Relaxed structures: amorphous Si oxynitride with 19% N

A learned potential made each cell by melting and quenching, and DFT then relaxed it at 0 K.

A cell of the glass, with its volume free (N12O52Si35), relaxed in r2SCAN+rVV10:
99
Lattice="11.1691 0 0 0 11.1691 0 0 0 11.1691" pbc="T T T"
Si 7.153 6.688 0.12
Si 7.542 1.864 0.431
O 3.271 0.288 0.595
O 10.347 7.403 0.798
O 4.287 2.576 0.869
N 8.963 2.656 0.862
Si 8.743 4.341 1.148
Si 0.512 3.714 1.28
O 10.317 4.648 1.619
O 6.691 7.016 1.638
Si 3.748 1.308 1.769
O 6.952 1.464 1.865
N 0.169 2.249 2.08
O 7.37 4.34 2.078
N 1.704 4.649 2.078
Si 9.692 1.862 2.201
O 9.402 0.256 2.263
Si 10.302 7.424 2.409
O 10.384 8.987 2.654
O 4.815 0.779 2.85
O 2.59 1.714 2.816
O 4.628 4.52 2.761
Si 3.155 5.191 2.93
O 3.482 6.81 3.034
O 8.932 6.769 2.985
Si 7.353 7.099 3.117
Si 1.081 1.438 3.237
Si 6.215 4.429 3.233
O 0.323 6.699 3.235
Si 6.27 1.302 3.299
Si 10.229 10.428 3.275
O 0.554 11.088 3.252
Si 0.808 5.19 3.546
O 9.306 2.409 3.723
O 7.217 8.608 3.694
O 6.645 5.855 3.952
O 6.956 0.137 4.148
N 6.241 2.88 4.146
O 2.26 5.071 4.344
O 10.853 4.408 4.4
Si 3.537 7.661 4.427
N 3.344 9.29 4.417
Si 7.588 9.901 4.644
O 0.669 2.036 4.708
Si 10.439 2.889 4.812
N 9.305 10.183 4.769
O 0.586 9.683 5.263
O 4.514 6.917 5.513
O 1.998 7.494 5.52
Si 2.106 9.25 5.494
Si 5.786 3.041 5.786
O 5.023 4.444 5.844
O 6.879 9.538 6.027
Si 10.404 9.985 6.088
O 9.826 2.662 6.292
O 11.025 6.29 6.518
Si 4.324 5.709 6.574
Si 1.508 6.44 6.707
O 2.739 5.407 6.807
O 10.57 0.177 6.947
N 6.055 2.223 7.107
O 10.211 8.72 7.102
O 2.313 9.63 7.058
O 4.204 0.286 7.289
Si 10.126 1.627 7.525
Si 6.391 9.415 7.549
O 4.828 8.979 7.722
Si 10.746 7.353 7.827
Si 3.617 10.058 7.871
O 4.941 5.964 8.043
Si 5.455 1.02 8.066
O 7.323 8.237 8.159
N 1.24 7.064 8.299
N 6.628 10.917 8.344
O 0.074 2.336 8.433
O 8.843 1.352 8.468
O 1.745 4.299 8.938
Si 8.059 0.123 9.184
N 9.708 7.252 9.185
Si 8.447 8.413 9.303
O 8.97 9.949 9.293
O 3.184 10.326 9.414
Si 1.165 2.877 9.479
Si 1.636 5.859 9.468
Si 4.602 5.676 9.612
N 4.784 1.382 9.653
O 2.171 1.644 9.72
O 4.506 4.089 9.856
O 3.124 6.237 10.039
Si 3.329 0.591 10.151
O 0.345 5.798 10.467
O 5.811 6.255 10.502
Si 5.036 2.775 10.586
O 7.731 0.559 10.704
Si 10.038 6.455 10.7
O 7.725 8.094 10.717
O 6.625 2.965 10.845
O 0.574 3.261 10.921
N 8.538 5.596 11.159

A cell of the glass, with its volume free (N12O52Si35), relaxed in r2SCAN+rVV10:
99
Lattice="10.9696 0 0 0 10.9696 0 0 0 10.9696" pbc="T T T"
Si 7.384 0.337 0.032
O 4.297 3.327 0.32
Si 7.796 5.334 0.274
O 6.155 5.41 0.337
O 9.875 8.816 0.283
Si 0.439 3.307 0.417
O 3.43 10.541 0.504
O 8.705 0.719 0.898
Si 6.295 8.732 0.933
N 6.133 10.464 0.903
Si 4.988 4.559 1.143
O 10.799 4.631 1.158
Si 3.582 7.206 1.298
Si 4.65 0.185 1.384
O 0.821 2.091 1.413
O 4.931 8.097 1.597
O 3.917 5.653 1.683
O 7.728 8.386 1.699
Si 9.385 8.626 1.83
N 8.26 5.159 1.954
O 2.269 7.852 1.992
Si 9.942 5.53 2.239
N 10.356 7.218 2.313
N 4.371 1.391 2.366
Si 8.977 0.571 2.489
N 5.764 3.853 2.553
N 9.79 10.031 2.795
Si 0.591 1.946 2.999
Si 7.334 4.21 2.983
Si 1.011 7.514 2.955
O 7.512 0.674 3.101
N 9.851 1.875 3.238
Si 4.897 2.527 3.441
O 1.118 0.487 3.491
O 1.252 3.291 3.649
O 1.558 6.122 3.611
O 10.285 4.959 3.719
O 0.851 8.786 3.941
Si 0.118 10.231 3.965
Si 0.867 4.784 4.19
O 8.091 3.721 4.275
O 3.743 9.18 4.361
O 6.021 2.118 4.509
O 3.734 3.133 4.455
Si 6.951 0.779 4.648
Si 9.158 2.5 4.693
N 6.252 10.381 5.113
O 3.701 0.67 5.285
Si 4.657 10.3 5.317
O 8.265 1.399 5.448
O 10.614 10.699 5.456
O 10.348 2.935 5.674
Si 3.355 8.402 5.728
Si 3.514 2.185 5.778
O 1.091 4.832 5.785
O 3.761 6.87 5.938
O 1.873 8.459 6.387
Si 0.654 3.479 6.556
N 2.035 2.457 6.69
O 4.27 9.389 6.671
O 4.698 2.439 6.873
Si 10.305 10.783 7.06
O 4.721 5.087 7.219
O 2.22 10.869 7.294
O 8.759 10.531 7.38
Si 3.894 6.431 7.502
Si 1.629 9.417 7.653
O 0.035 9.485 7.722
Si 4.864 3.656 7.892
O 6.746 9.021 7.938
N 0.016 1.145 7.992
Si 1.774 1.288 7.952
O 10.966 3.76 8.02
O 2.456 6.485 8.313
O 4.795 7.39 8.429
O 8.605 2.378 8.49
Si 8.162 9.522 8.481
O 6.28 3.573 8.621
Si 10.2 2.478 8.715
O 9.078 8.221 8.829
O 3.62 3.67 8.901
Si 5.547 8.695 8.953
N 2.214 9.146 9.241
O 4.701 10.059 9.285
N 2.714 1.24 9.487
Si 7.425 2.88 9.473
Si 2.02 7.445 9.586
O 7.944 10.377 9.835
Si 3.221 10.485 9.832
O 0.417 7.143 9.876
Si 9.842 7.644 10.12
Si 3.13 2.876 10.191
O 10.43 2.653 10.298
O 6.766 1.697 10.369
O 6.272 8.211 10.367
O 8.092 3.975 10.453
O 1.819 3.696 10.661
O 8.839 6.441 10.684
O 3.113 7.122 10.726

A cell of the glass, with its volume free (N12O52Si35), relaxed in r2SCAN+rVV10:
99
Lattice="10.9028 0 0 0 10.9028 0 0 0 10.9028" pbc="T T T"
O 10.132 6.408 0.086
O 2.949 8.22 0.126
Si 7.926 2.564 0.167
Si 10.462 1.103 0.426
Si 6.895 7.654 0.443
O 5.484 8.48 0.455
O 6.137 4.35 0.935
N 4.363 6.025 0.943
O 9.553 10.774 0.963
O 4.728 0.441 1.057
Si 4.162 7.734 1.093
Si 9.225 9.264 1.162
O 4.007 3.204 1.442
O 10.559 8.412 1.611
Si 10.35 6.801 1.7
Si 4.747 4.603 1.847
O 10.745 1.924 1.859
N 8.183 2.777 1.891
Si 4.411 1.713 2.008
O 0.766 5.954 2.1
O 6.857 7.205 2.056
O 8.271 9.259 2.464
O 3.819 8.328 2.563
O 2.978 1.333 2.717
Si 9.631 2.545 2.883
N 9.161 6.635 3.025
N 5.68 2.019 3.195
O 2.004 3.915 3.164
Si 7.876 7.864 3.178
Si 7.275 2.746 3.393
O 4.826 4.76 3.423
Si 0.757 4.913 3.351
N 10.177 4.096 3.471
Si 2.3 2.424 3.714
Si 8.99 5.214 4.033
Si 3.14 8.108 3.996
O 1.523 8.272 4.045
N 8.619 1.876 4.243
N 7.479 4.335 4.164
O 0.927 1.907 4.383
O 3.398 6.585 4.442
O 7.342 8.42 4.626
Si 4.909 1.801 4.697
O 0.764 5.824 4.695
Si 4.601 5.616 4.777
O 3.454 2.528 4.851
O 4.657 0.269 5.023
O 6.004 6.292 5.223
Si 0.821 7.369 5.188
O 3.69 8.957 5.232
Si 7.182 5.208 5.642
O 10.264 7.929 5.567
O 5.906 2.503 5.744
N 8.757 5.829 5.729
O 1.993 0.02 5.77
Si 0.905 1.205 5.854
Si 8.795 1.189 5.878
Si 3.517 10.414 5.88
O 7.868 10.744 5.932
O 10.328 0.633 6.046
O 4.23 4.666 6.022
Si 7.359 9.214 6.073
O 1.545 7.374 6.647
Si 5.289 3.653 6.729
Si 9.334 7.163 6.683
O 1.284 2.3 6.978
O 6.639 4.512 7.022
O 6.007 9.268 6.96
O 8.23 8.266 7.074
O 8.587 2.031 7.352
O 1.173 4.969 7.407
O 3.879 10.535 7.437
O 4.434 2.817 7.757
Si 0.966 6.488 7.894
Si 1.048 3.492 8.046
N 10.165 6.898 8.23
Si 5.005 9.634 8.16
O 10.431 3.468 8.557
O 4.309 8.242 8.692
Si 9.04 2.691 8.838
O 2.06 9.474 8.969
O 1.977 6.82 9.114
Si 3.821 3.167 9.204
O 2.226 3.399 9.169
Si 2.867 8.132 9.42
O 5.561 10.507 9.416
O 4.669 4.523 9.578
O 7.832 3.548 9.651
Si 9.737 7.547 9.86
O 10.66 8.925 9.895
Si 0.886 10.057 9.868
O 4.175 1.832 9.995
N 9.333 1.872 10.335
O 6.627 6.428 10.262
N 0.931 0.597 10.524
Si 5.318 0.803 10.48
Si 5.514 5.344 10.672
O 6.675 1.561 10.837
N 8.385 8.329 10.802

A cell of the glass, with its volume free (N12O50Si34), relaxed in r2SCAN+rVV10:
96
Lattice="10.9204 0 0 0 10.9204 0 0 0 10.9204" pbc="T T T"
O 6.865 1.66 0.11
Si 10.146 6.931 0.091
O 1.939 10.3 0.325
O 6.968 5.958 0.637
O 7.808 10.331 0.669
Si 5.921 4.72 0.772
N 8.871 7.899 0.796
O 0.527 1.629 0.893
N 10.564 10.053 0.927
O 9.059 2.974 0.972
Si 10.673 3.012 0.99
Si 7.57 2.418 1.339
O 4.47 5.235 1.29
Si 3.258 6.33 1.304
Si 0.93 0.164 1.381
O 10.537 6.001 1.362
Si 9.012 9.56 1.351
Si 7.517 7.174 1.512
O 6.574 3.635 1.772
O 6.332 8.258 1.759
O 3.69 7.791 1.899
O 2.032 5.805 2.247
O 0.332 3.723 2.322
Si 0.499 5.31 2.52
O 7.803 1.51 2.641
O 4.122 0.875 2.724
Si 5.04 8.092 2.731
O 1.483 0.34 2.907
O 7.941 6.549 2.997
O 8.649 9.852 2.952
O 5.367 6.676 3.451
Si 8.063 0.317 3.662
Si 2.729 1.005 3.697
Si 4.863 10.911 3.871
O 10.807 5.539 4.028
N 4.998 9.19 3.981
O 2.529 2.545 4.178
O 4.15 4.584 4.334
N 6.528 0.111 4.46
Si 7.584 6.701 4.528
O 9.313 0.764 4.629
Si 4.909 5.911 4.78
N 3.479 0.148 4.951
Si 3.538 3.343 5.169
O 9.097 7.125 5.209
O 7.153 8.201 5.189
O 6.513 5.735 5.312
Si 6.131 9.555 5.306
O 4.906 2.541 5.531
Si 10.477 6.117 5.509
O 3.839 6.759 5.63
O 0.94 6.874 5.892
O 9.693 9.479 5.893
Si 9.948 0.175 5.998
O 7.542 3.202 6.293
Si 8.466 8.593 6.344
O 0.579 0.249 6.416
O 2.707 3.881 6.45
O 2.606 8.842 6.409
Si 2.472 7.253 6.452
Si 3.31 10.334 6.496
Si 6.02 2.688 6.693
O 7.302 9.808 6.697
O 5.045 9.883 6.657
N 9.601 5.327 6.778
O 9.138 0.911 7.182
O 6.197 1.245 7.33
Si 8.465 4.085 7.293
O 5.43 3.831 7.676
O 8.64 7.825 7.747
N 2.852 0.284 7.795
Si 2.262 4.605 7.825
Si 6.225 10.627 7.78
N 2.531 6.349 7.876
Si 1.226 0.246 8.003
O 0.741 4.28 8.114
N 7.522 5.29 8.153
Si 8.894 6.284 8.168
N 9.302 3.255 8.544
Si 9.648 1.578 8.58
O 0.347 1.456 8.702
Si 6.005 4.894 8.773
O 0.626 9.886 8.938
O 5.073 6.234 8.958
Si 10.495 4.336 9.233
O 3.167 4.402 9.174
Si 3.482 6.035 9.257
N 6.408 10.316 9.327
N 9.845 5.963 9.564
O 8.872 0.761 9.713
O 5.908 4.128 10.196
Si 7.395 0.279 10.3
Si 0.679 9.492 10.513
O 0.215 3.845 10.612
O 0.47 7.887 10.586
O 2.937 6.613 10.658

A cell of the glass, with its volume free (N12O52Si35), relaxed in r2SCAN+rVV10:
99
Lattice="11.1828 0 0 0 11.1828 0 0 0 11.1828" pbc="T T T"
O 1.565 0.799 0.062
O 5.917 10.03 0.094
O 0.003 7.584 0.227
O 5.837 3.419 0.446
O 3.337 9.956 0.431
Si 4.463 2.551 0.487
Si 7.143 4.432 0.712
N 2.801 3.098 0.874
Si 5.033 6.282 1.216
Si 4.843 9.444 1.155
Si 1.955 10.954 1.229
O 4.998 7.887 1.283
O 4.925 1.256 1.41
Si 9.638 2.692 1.443
O 0.815 9.863 1.418
O 8.423 3.852 1.501
O 6.454 5.64 1.577
Si 0.601 8.262 1.563
O 0.059 3.061 1.829
O 1.38 5.22 1.792
O 2.095 7.696 1.923
Si 1.576 3.615 1.96
N 9.127 1.4 2.275
O 3.928 5.803 2.286
N 8.794 9.699 2.296
Si 2.39 6.227 2.536
N 2.593 0.496 2.628
Si 4.36 0.502 2.724
N 4.909 10.06 2.721
Si 8.554 0.032 2.828
O 10.832 7.875 2.777
Si 9.517 8.666 3.34
N 2.288 3.317 3.485
Si 2.686 1.717 3.909
O 8.582 7.429 3.874
O 4.336 1.456 4.037
O 7.522 0.083 4.114
N 2.081 6.057 4.212
O 5.937 7.749 4.228
Si 4.914 9.032 4.156
O 3.431 8.45 4.407
Si 1.809 4.426 4.713
O 10.205 9.487 4.668
O 0.236 3.996 4.877
Si 7.409 7.543 4.97
Si 2.462 7.406 5.19
O 5.377 10.125 5.268
O 2.04 1.477 5.37
Si 6.981 10.453 5.401
O 1.19 8.262 5.668
O 7.632 8.999 5.702
Si 10.861 8.769 5.934
N 7.627 6.251 6.104
N 2.652 4.068 6.201
O 9.328 2.728 6.308
Si 10.679 3.637 6.271
O 5.151 4.993 6.42
O 9.917 7.579 6.382
O 3.192 6.789 6.489
O 7.274 0.173 6.671
Si 2.12 2.464 6.682
O 10.234 5.123 6.738
Si 3.638 5.28 6.926
Si 9.168 6.304 6.953
O 0.594 2.763 7.134
Si 6.576 5.315 7.095
O 11.032 9.62 7.351
O 7.351 3.942 7.511
O 3.027 1.65 7.73
Si 8.604 2.958 7.763
Si 7.055 0.544 8.197
O 5.618 1.243 8.329
O 3.577 5.414 8.541
O 6.274 6.122 8.479
O 8.826 6.384 8.533
O 8.165 1.632 8.557
Si 0.528 8.907 8.611
O 9.788 3.562 8.669
Si 4.102 1.07 8.801
O 0.166 7.36 8.842
O 7.276 10.422 9.146
O 3.962 10.64 9.064
Si 7.52 6.391 9.525
O 3.816 8.066 9.638
N 1.502 9.65 9.608
Si 3.532 6.432 9.8
O 1.03 2.969 9.856
Si 3.099 9.527 9.854
Si 10.679 3.56 9.996
N 3.794 1.987 10.169
Si 6.916 9.32 10.234
Si 0.448 6.537 10.27
N 7.335 7.813 10.344
O 10.861 5.139 10.373
O 2.034 6.303 10.372
O 7.627 5.067 10.481
Si 2.175 2.234 10.722
O 4.571 5.879 10.898
O 9.856 2.625 11
